Relaxed structures: Pmmn Cu3Al(001) on Fm-3m CoSi2(111)

4 cells of Cu3Al(001) on 7 of CoSi2(111), with [2-10] along [2-31]; the film is strained by +3.0% and −2.6% in the plane and +0.4% along its normal. The learned potential PET-MAD placed the film on the substrate, for up to three pairs of terminations. DFT then relaxed up to 6 Å on each side of the interface, with the rest of the substrate held and the rest of the film rigid, and the same atoms of each slab alone.

The interface (24 Al, 28 Co, 72 Cu and 56 Si atoms), relaxed in r2SCAN+rVV10:
180
Lattice="-1.8766 9.7513 0 -7.5065 -6.5009 0 0 0 38.4" pbc="T T F"
Si -7.512 -4.333 7.335
Si -5.635 -1.082 7.335
Si -1.882 -1.083 7.335
Si -7.512 2.168 7.335
Si -3.759 2.168 7.335
Si -5.635 5.418 7.335
Si -1.882 5.418 7.335
Co -5.634 -3.252 7.952
Co -7.511 -0.002 7.952
Co -3.757 -0.002 7.952
Co -0.004 -0.002 7.952
Co -5.634 3.248 7.952
Co -1.881 3.248 7.952
Co -3.757 6.499 7.952
Si -7.51 -2.167 8.729
Si -3.757 -2.167 8.729
Si -5.634 1.083 8.729
Si -1.881 1.083 8.729
Si -7.51 4.333 8.729
Si -3.757 4.333 8.729
Si -1.881 7.584 8.729
Si -5.633 -3.249 10.252
Si -7.509 0.002 10.252
Si -3.756 0.001 10.252
Si -0.003 0.001 10.252
Si -5.633 3.252 10.252
Si -1.879 3.252 10.252
Si -3.756 6.502 10.252
Co -7.513 -2.167 11.025
Co -3.76 -2.167 11.025
Co -5.637 1.084 11.025
Co -1.883 1.084 11.025
Co -7.513 4.334 11.025
Co -3.76 4.334 11.025
Co -1.883 7.585 11.025
Si -7.51 -4.333 11.792
Si -5.633 -1.083 11.792
Si -1.88 -1.083 11.792
Si -7.51 2.168 11.792
Si -3.757 2.168 11.792
Si -5.633 5.418 11.792
Si -1.88 5.418 11.792
Si -7.479 -2.174 13.325
Si -3.747 -2.146 13.312
Si -5.633 1.085 13.313
Si -1.884 1.119 13.316
Si -7.52 4.325 13.316
Si -3.771 4.342 13.308
Si -1.862 7.584 13.317
Co -7.493 -4.335 14.127
Co -5.606 -1.064 14.111
Co -1.855 -1.04 14.081
Co -7.493 2.16 14.106
Co -3.785 2.191 14.088
Co -5.665 5.429 14.078
Co -1.862 5.394 14.073
Si -3.756 6.519 14.718
Si -7.502 -0.015 14.848
Si -1.903 3.234 14.847
Si -5.626 -3.208 14.882
Si -3.725 0.042 14.865
Si -9.353 3.244 14.882
Si -5.651 3.287 14.88
Si -1.848 -1.029 16.343
Si -3.848 2.23 16.339
Si -1.9 5.361 16.312
Si -5.647 5.463 16.335
Si -7.506 -4.347 16.366
Si -5.529 -1.009 16.368
Si -7.457 2.12 16.353
Co -3.763 6.52 16.926
Co -7.477 -0.062 17.178
Co -3.663 0.124 17.2
Co -1.975 3.161 17.185
Co -5.606 -3.116 17.27
Co -9.248 3.191 17.274
Co -5.684 3.308 17.267
Si -7.626 -2.226 17.609
Si -1.904 7.458 17.608
Si -7.503 4.498 17.682
Si -1.67 1.012 17.815
Si -5.659 1.109 17.832
Si -3.751 4.438 17.838
Si -3.638 -2.088 17.854
Cu -6.538 -1.569 19.449
Cu -5.652 4.899 19.362
Cu -3.73 6.576 19.394
Cu -4.609 -0.005 19.55
Cu -2.906 1.754 19.51
Cu -7.508 3.221 19.509
Cu -1.028 3.333 19.536
Cu -1.926 8.272 19.649
Cu -7.003 0.804 19.989
Cu -0.489 0.873 20.021
Al -6.126 -3.983 20.088
Cu -4.233 -2.427 20.117
Al -5.193 2.507 20.12
Al -1.41 5.788 20.13
Al -2.378 -0.752 20.178
Cu -3.308 4.159 20.163
Cu -7.527 -2.37 21.642
Cu -6.571 4.145 21.64
Al -4.707 5.758 21.616
Al -5.636 -0.757 21.652
Cu -3.763 0.884 21.693
Al -8.415 2.488 21.707
Al -1.887 2.486 21.69
Cu -2.848 7.365 21.675
Cu -7.039 -4.82 22.358
Cu -5.178 -3.188 22.383
Cu -3.309 -1.564 22.423
Cu -7.974 0.065 22.384
Cu -1.395 0.056 22.384
Cu -6.099 1.679 22.384
Cu -4.249 3.328 22.392
Cu -2.351 4.926 22.399
Cu -6.579 -1.567 23.833
Cu -7.498 3.326 23.846
Cu -5.644 4.952 23.839
Cu -3.758 6.566 23.839
Cu -4.702 0.071 23.856
Cu -2.824 1.69 23.851
Cu -0.928 3.318 23.851
Cu -1.884 8.18 23.853
Al -6.104 -3.998 24.639
Cu -4.228 -2.372 24.623
Al -2.351 -0.748 24.639
Cu -7.043 0.879 24.623
Cu -0.475 0.879 24.623
Al -5.166 2.503 24.639
Cu -3.29 4.129 24.623
Al -1.412 5.753 24.639
Cu -7.513 -2.373 26.073
Al -5.635 -0.748 26.059
Cu -3.759 0.878 26.073
Al -8.45 2.502 26.059
Al -1.882 2.502 26.059
Cu -6.574 4.128 26.073
Al -4.697 5.753 26.059
Cu -2.821 7.378 26.073
Cu -7.045 -4.812 26.835
Cu -5.163 -3.183 26.834
Cu -3.291 -1.562 26.835
Cu -7.978 0.067 26.834
Cu -1.41 0.067 26.834
Cu -6.106 1.688 26.835
Cu -4.225 3.318 26.834
Cu -2.353 4.939 26.835
Cu -6.567 -1.555 28.301
Cu -4.702 0.059 28.3
Cu -2.814 1.695 28.301
Cu -7.517 3.31 28.3
Cu -0.949 3.31 28.3
Cu -5.629 4.945 28.301
Cu -3.764 6.56 28.3
Cu -1.876 8.196 28.301
Al -6.103 -3.999 29.021
Cu -4.227 -2.374 29.006
Al -2.35 -0.749 29.021
Cu -7.042 0.877 29.006
Cu -0.473 0.877 29.006
Al -5.165 2.502 29.021
Cu -3.288 4.127 29.006
Al -1.412 5.752 29.021
Cu -7.511 -2.377 30.56
Cu -3.758 0.873 30.56
Cu -6.573 4.124 30.56
Cu -2.82 7.374 30.56
Al -5.635 -0.751 30.658
Al -8.45 2.5 30.658
Al -1.881 2.5 30.658
Al -4.696 5.75 30.658
Cu -7.036 -4.809 31.17
Cu -5.169 -3.192 31.169
Cu -3.283 -1.558 31.17
Cu -7.984 0.058 31.169
Cu -1.415 0.058 31.169
Cu -6.098 1.692 31.17
Cu -4.23 3.309 31.169
Cu -2.345 4.943 31.17

The strained slab of Pmmn Cu3Al(001) alone (24 Al and 72 Cu atoms), relaxed in r2SCAN+rVV10:
96
Lattice="-1.8766 9.7513 0 -7.5065 -6.5009 0 0 0 25.6" pbc="T T F"
Cu -6.556 -1.549 6.955
Cu -4.702 0.06 6.955
Cu -2.803 1.701 6.955
Cu -7.517 3.311 6.955
Cu -0.949 3.311 6.955
Cu -5.618 4.952 6.955
Cu -3.764 6.561 6.955
Cu -1.864 8.202 6.955
Al -6.099 -3.995 7.516
Al -2.345 -0.745 7.516
Al -5.16 2.506 7.516
Al -1.407 5.756 7.516
Cu -4.222 -2.37 7.562
Cu -7.037 0.881 7.562
Cu -0.469 0.881 7.562
Cu -3.284 4.131 7.562
Cu -7.505 -2.368 9.118
Al -5.628 -0.742 9.101
Cu -3.752 0.883 9.118
Al -8.443 2.508 9.101
Al -1.875 2.508 9.101
Cu -6.567 4.133 9.118
Al -4.69 5.758 9.101
Cu -2.814 7.384 9.118
Cu -7.037 -4.806 9.844
Cu -5.159 -3.179 9.844
Cu -3.283 -1.556 9.844
Cu -7.974 0.071 9.844
Cu -1.406 0.071 9.844
Cu -6.098 1.694 9.844
Cu -4.221 3.322 9.844
Cu -2.345 4.945 9.844
Cu -6.569 -1.559 11.297
Cu -4.689 0.075 11.297
Cu -2.816 1.691 11.297
Cu -7.504 3.325 11.297
Cu -0.936 3.325 11.297
Cu -5.631 4.942 11.297
Cu -3.751 6.576 11.297
Cu -1.877 8.192 11.297
Al -6.098 -3.993 12.089
Cu -4.222 -2.367 12.074
Al -2.344 -0.742 12.089
Cu -7.037 0.884 12.074
Cu -0.469 0.884 12.074
Al -5.159 2.508 12.089
Cu -3.284 4.134 12.074
Al -1.406 5.758 12.089
Cu -7.506 -2.368 13.523
Al -5.629 -0.743 13.51
Cu -3.753 0.883 13.523
Al -8.444 2.507 13.51
Al -1.876 2.507 13.51
Cu -6.568 4.133 13.523
Al -4.691 5.758 13.51
Cu -2.815 7.383 13.523
Cu -7.038 -4.807 14.285
Cu -5.157 -3.178 14.285
Cu -3.285 -1.557 14.285
Cu -7.972 0.072 14.285
Cu -1.404 0.072 14.285
Cu -6.1 1.693 14.285
Cu -4.218 3.323 14.285
Cu -2.347 4.944 14.285
Cu -6.561 -1.55 15.751
Cu -4.695 0.064 15.75
Cu -2.808 1.7 15.751
Cu -7.51 3.315 15.75
Cu -0.942 3.315 15.75
Cu -5.623 4.95 15.751
Cu -3.757 6.565 15.75
Cu -1.869 8.201 15.751
Al -6.097 -3.994 16.471
Cu -4.22 -2.369 16.456
Al -2.344 -0.743 16.471
Cu -7.035 0.882 16.456
Cu -0.467 0.882 16.456
Al -5.159 2.507 16.471
Cu -3.282 4.132 16.456
Al -1.405 5.758 16.471
Cu -7.505 -2.372 18.01
Cu -3.752 0.878 18.01
Cu -6.566 4.129 18.01
Cu -2.813 7.379 18.01
Al -5.628 -0.745 18.108
Al -8.443 2.505 18.108
Al -1.875 2.505 18.108
Al -4.69 5.755 18.108
Cu -7.03 -4.804 18.62
Cu -5.162 -3.187 18.619
Cu -3.277 -1.553 18.62
Cu -7.977 0.063 18.619
Cu -1.409 0.063 18.619
Cu -6.092 1.697 18.62
Cu -4.224 3.314 18.619
Cu -2.338 4.948 18.62

The interface (24 Al, 28 Co, 72 Cu and 56 Si atoms), relaxed in r2SCAN+rVV10:
180
Lattice="-1.8766 9.7513 0 -7.5065 -6.5009 0 0 0 38.4" pbc="T T F"
Si -7.512 -4.333 7.29
Si -5.635 -1.082 7.29
Si -1.882 -1.083 7.29
Si -7.512 2.168 7.29
Si -3.759 2.168 7.29
Si -5.635 5.418 7.29
Si -1.882 5.418 7.29
Co -5.634 -3.252 7.907
Co -7.511 -0.002 7.907
Co -3.757 -0.002 7.907
Co -0.004 -0.002 7.907
Co -5.634 3.248 7.907
Co -1.881 3.248 7.907
Co -3.757 6.499 7.907
Si -7.51 -2.167 8.684
Si -3.757 -2.167 8.684
Si -5.634 1.083 8.684
Si -1.881 1.083 8.684
Si -7.51 4.333 8.684
Si -3.757 4.333 8.684
Si -1.881 7.584 8.684
Si -5.633 -3.249 10.208
Si -7.509 0.002 10.208
Si -3.756 0.001 10.208
Si -0.003 0.001 10.208
Si -5.633 3.252 10.208
Si -1.879 3.252 10.208
Si -3.756 6.502 10.208
Co -7.513 -2.167 10.981
Co -3.76 -2.167 10.981
Co -5.637 1.084 10.981
Co -1.883 1.084 10.981
Co -7.513 4.334 10.981
Co -3.76 4.334 10.981
Co -1.883 7.585 10.981
Si -7.51 -4.333 11.748
Si -5.633 -1.083 11.748
Si -1.88 -1.083 11.748
Si -7.51 2.168 11.748
Si -3.757 2.168 11.748
Si -5.633 5.418 11.748
Si -1.88 5.418 11.748
Si -7.52 -2.177 13.268
Si -3.733 -2.179 13.277
Si -5.628 1.071 13.273
Si -1.873 1.091 13.268
Si -7.518 4.349 13.275
Si -3.77 4.327 13.269
Si -1.871 7.596 13.269
Co -5.624 -1.119 14.037
Co -3.749 2.162 14.038
Co -1.904 5.415 14.03
Co -7.524 -4.327 14.072
Co -1.858 -1.06 14.055
Co -7.49 2.193 14.06
Co -5.628 5.405 14.077
Si -7.517 -0.001 14.698
Si -7.489 -6.48 14.836
Si -5.646 -3.276 14.819
Si -3.757 -0.01 14.784
Si -5.606 3.242 14.847
Si -1.893 3.269 14.828
Si -3.753 6.536 14.801
Si -7.576 -4.317 16.338
Si -5.654 -1.153 16.279
Si -1.809 -1.008 16.312
Si -3.714 2.134 16.266
Si -7.506 2.173 16.319
Si -5.614 5.41 16.321
Si -1.916 5.437 16.283
Co -7.527 -0.033 16.949
Co -3.749 -0.018 17.09
Co -3.761 6.618 17.116
Co -7.458 -6.439 17.227
Co -5.68 -3.338 17.198
Co -1.968 3.273 17.196
Co -5.48 3.19 17.263
Si -5.671 0.975 17.522
Si -3.833 -2.154 17.592
Si -7.541 -2.171 17.74
Si -7.334 4.231 17.703
Si -3.74 4.545 17.748
Si -1.913 1.105 17.824
Si -1.81 7.571 17.8
Al -7.442 -0.195 19.401
Al -3.647 2.799 19.436
Cu -1.8 4.486 19.419
Cu -6.621 -5.122 19.532
Al -4.684 -3.558 19.504
Cu -2.664 -2.069 19.505
Al -0.784 -0.385 19.523
Cu -5.541 1.341 19.678
Cu -3.171 0.386 19.893
Cu -6.039 3.754 19.92
Cu -6.986 -2.678 20.063
Cu -5.049 -1.109 20.122
Cu -1.384 2.102 20.125
Cu -4.116 5.323 20.055
Cu -2.247 6.98 20.108
Cu -7.901 2.171 20.221
Cu -5.59 -4.362 21.626
Cu -3.693 -2.742 21.637
Cu -8.405 -1.105 21.568
Cu -1.822 -1.122 21.609
Cu -2.745 3.775 21.62
Cu -7.451 -5.976 21.677
Cu -6.52 0.505 21.666
Cu -4.596 2.154 21.671
Al -7.931 -3.534 22.345
Cu -6.039 -1.93 22.326
Cu -2.291 1.313 22.331
Cu -5.099 4.577 22.289
Al -4.15 -0.291 22.35
Cu -8.865 1.333 22.374
Al -6.949 2.971 22.369
Al -3.227 6.202 22.36
Cu -6.514 -5.159 23.836
Al -4.632 -3.555 23.821
Cu -2.762 -1.919 23.828
Al -7.456 -0.307 23.818
Al -0.891 -0.297 23.828
Cu -5.569 1.327 23.836
Al -3.686 2.967 23.825
Cu -1.818 4.593 23.828
Cu -6.977 -2.727 24.61
Cu -5.103 -1.108 24.609
Cu -3.224 0.523 24.61
Cu -7.918 2.143 24.609
Cu -1.35 2.143 24.609
Cu -6.038 3.774 24.61
Cu -4.165 5.393 24.609
Cu -2.285 7.024 24.61
Cu -7.447 -5.978 26.028
Cu -5.573 -4.359 26.028
Cu -3.693 -2.728 26.028
Cu -8.388 -1.109 26.028
Cu -1.82 -1.109 26.028
Cu -6.508 0.523 26.028
Cu -4.634 2.142 26.028
Cu -2.755 3.773 26.028
Al -7.917 -3.543 26.795
Cu -6.04 -1.919 26.794
Al -4.164 -0.292 26.795
Cu -8.855 1.332 26.794
Cu -2.287 1.332 26.794
Al -6.979 2.958 26.795
Cu -5.102 4.582 26.794
Al -3.225 6.209 26.795
Cu -6.51 -5.169 28.281
Al -4.633 -3.544 28.257
Cu -2.757 -1.919 28.281
Al -7.448 -0.294 28.257
Al -0.88 -0.294 28.257
Cu -5.572 1.332 28.281
Al -3.695 2.957 28.257
Cu -1.819 4.582 28.281
Cu -6.977 -2.731 28.989
Cu -5.102 -1.108 28.989
Cu -3.224 0.519 28.989
Cu -7.917 2.143 28.989
Cu -1.349 2.143 28.989
Cu -6.039 3.77 28.989
Cu -4.163 5.393 28.989
Cu -2.285 7.02 28.989
Cu -7.447 -5.988 30.527
Cu -5.565 -4.359 30.527
Cu -3.694 -2.737 30.527
Cu -8.38 -1.108 30.527
Cu -1.811 -1.108 30.527
Cu -6.509 0.513 30.527
Cu -4.626 2.142 30.527
Cu -2.755 3.763 30.527
Cu -6.036 -1.924 31.141
Cu -8.851 1.327 31.141
Cu -2.282 1.327 31.141
Cu -5.097 4.577 31.141
Al -7.914 -3.548 31.193
Al -4.16 -0.297 31.193
Al -6.975 2.953 31.193
Al -3.222 6.203 31.193

The strained slab of Pmmn Cu3Al(001) alone (24 Al and 72 Cu atoms), relaxed in r2SCAN+rVV10:
96
Lattice="-1.8766 9.7513 0 -7.5065 -6.5009 0 0 0 25.6" pbc="T T F"
Al -4.642 -3.571 6.924
Al -7.457 -0.32 6.924
Al -0.889 -0.32 6.924
Al -3.704 2.93 6.924
Cu -6.519 -5.196 6.97
Cu -2.765 -1.946 6.97
Cu -5.58 1.305 6.97
Cu -1.827 4.555 6.97
Cu -6.987 -2.756 7.577
Cu -5.113 -1.134 7.577
Cu -3.233 0.494 7.577
Cu -7.928 2.116 7.577
Cu -1.36 2.116 7.577
Cu -6.048 3.744 7.577
Cu -4.175 5.367 7.577
Cu -2.295 6.995 7.577
Cu -7.457 -6.005 9.111
Cu -5.583 -4.383 9.111
Cu -3.704 -2.754 9.111
Cu -8.398 -1.133 9.111
Cu -1.83 -1.133 9.111
Cu -6.519 0.496 9.111
Cu -4.645 2.118 9.111
Cu -2.765 3.747 9.111
Al -7.928 -3.569 9.85
Cu -6.051 -1.943 9.825
Al -4.174 -0.318 9.85
Cu -8.866 1.307 9.825
Cu -2.298 1.307 9.825
Al -6.989 2.932 9.85
Cu -5.113 4.558 9.825
Al -3.236 6.183 9.85
Cu -6.52 -5.194 11.312
Al -4.644 -3.568 11.309
Cu -2.767 -1.943 11.312
Al -7.459 -0.318 11.309
Al -0.89 -0.318 11.309
Cu -5.582 1.307 11.312
Al -3.706 2.933 11.309
Cu -1.829 4.558 11.312
Cu -6.988 -2.752 12.091
Cu -5.114 -1.133 12.09
Cu -3.235 0.498 12.091
Cu -7.929 2.117 12.09
Cu -1.361 2.117 12.09
Cu -6.05 3.749 12.091
Cu -4.176 5.368 12.09
Cu -2.296 6.999 12.091
Cu -7.458 -6.003 13.509
Cu -5.584 -4.384 13.509
Cu -3.704 -2.753 13.509
Cu -8.399 -1.134 13.509
Cu -1.831 -1.134 13.509
Cu -6.519 0.498 13.509
Cu -4.646 2.117 13.509
Cu -2.766 3.748 13.509
Al -7.928 -3.568 14.276
Cu -6.051 -1.944 14.275
Al -4.175 -0.317 14.276
Cu -8.866 1.307 14.275
Cu -2.298 1.307 14.275
Al -6.99 2.933 14.276
Cu -5.113 4.557 14.275
Al -3.236 6.184 14.276
Al -4.644 -3.569 15.738
Al -7.459 -0.319 15.738
Al -0.891 -0.319 15.738
Al -3.706 2.931 15.738
Cu -6.521 -5.194 15.762
Cu -2.768 -1.944 15.762
Cu -5.583 1.306 15.762
Cu -1.83 4.557 15.762
Cu -6.988 -2.756 16.47
Cu -5.113 -1.133 16.47
Cu -3.235 0.494 16.47
Cu -7.928 2.118 16.47
Cu -1.36 2.118 16.47
Cu -6.05 3.745 16.47
Cu -4.175 5.368 16.47
Cu -2.297 6.995 16.47
Cu -7.458 -6.013 18.008
Cu -5.576 -4.384 18.008
Cu -3.705 -2.763 18.008
Cu -8.391 -1.134 18.008
Cu -1.823 -1.134 18.008
Cu -6.52 0.488 18.008
Cu -4.638 2.117 18.008
Cu -2.767 3.738 18.008
Cu -6.047 -1.949 18.622
Cu -8.862 1.302 18.622
Cu -2.294 1.302 18.622
Cu -5.108 4.552 18.622
Al -7.925 -3.573 18.674
Al -4.171 -0.322 18.674
Al -6.986 2.928 18.674
Al -3.233 6.178 18.674
